Relaxed surfaces of BTe3W (P-3m1)

Miller indices refer to the conventional cell with roughly a = 3.6 Å, c = 21.9 Å. A slab's termination, or an adsorbate's site, needn't be the most stable one. Unless it was free, the lattice is the bulk crystal's, which may come from another functional.

A (0001) slab (2 B, 6 Te and 2 W atoms), relaxed in r2SCAN+D4 with the first 3 atoms held:
10
Lattice="3.5565 0 0 -1.7782 3.08 0 0 0 32.8977" pbc="T T F"
Te 1.778 1.027 14.811
W 0 2.053 16.603
Te 1.778 1.027 18.395
Te 1.778 1.027 7.399
B 0 0 8.419
B 0 0 10.094
Te 0 2.053 11.114
Te 0 2.053 21.936
W 1.778 1.027 23.728
Te 0 2.053 25.519

A (0001) slab (2 B, 6 Te and 2 W atoms), relaxed in r2SCAN+D4:
10
Lattice="3.5565 0 0 -1.7782 3.08 0 0 0 33.0665" pbc="T T F"
Te 0 2.053 7.394
W 1.778 1.027 9.185
Te 0 2.053 10.978
Te 1.778 1.027 14.677
B 0 0 15.696
B 0 0 17.371
Te 0 2.053 18.39
Te 1.778 1.027 22.089
W 0 2.053 23.881
Te 1.778 1.027 25.672
